Relaxed crystal structures

Sc7Au2Se2 (Imm2), relaxed in r2SCAN:
{"group": "Imm2", "cell": {"a": 3.766, "b": 13.989, "c": 8.887}, "sites": [["Sc", "2a", 0, 0, 0], ["Sc", "4d", 0, 0.1178, 0.4057], ["Sc", "4d", 0, 0.3187, 0.6231], ["Sc", "4d", 0, 0.3661, 0.2508], ["Au", "4d", 0, 0.2363, 0.9226], ["Se", "2a", 0, 0, 0.6568], ["Se", "2b", 0, 0.5, 0.7516]]}

Pt2AlO6 (Pnnm), relaxed in r2SCAN:
{"group": "Pnnm", "cell": {"a": 4.303, "b": 5.029, "c": 8.646}, "sites": [["Pt", "4e", 0, 0, 0.178], ["Al", "2c", 0, 0.5, 0], ["O", "4g", 0.217, 0.176, 0], ["O", "8h", 0.2412, 0.6632, 0.1566]]}

Pt2GeO6 (Pnnm), relaxed in r2SCAN:
{"group": "Pnnm", "cell": {"a": 4.307, "b": 5.108, "c": 8.651}, "sites": [["Pt", "4e", 0, 0, 0.1779], ["Ge", "2c", 0, 0.5, 0], ["O", "4g", 0.2194, 0.1777, 0], ["O", "8h", 0.2467, 0.668, 0.1543]]}

Pt2GeO6 (P42/mnm), relaxed in r2SCAN:
{"group": "P4_2/mnm", "cell": {"a": 4.493, "c": 9.232}, "sites": [["Ge", "2a", 0, 0, 0], ["Pt", "4e", 0, 0, 0.3327], ["O", "4f", 0.3006, 0.3006, 0], ["O", "8j", 0.3121, 0.3121, 0.3407]]}
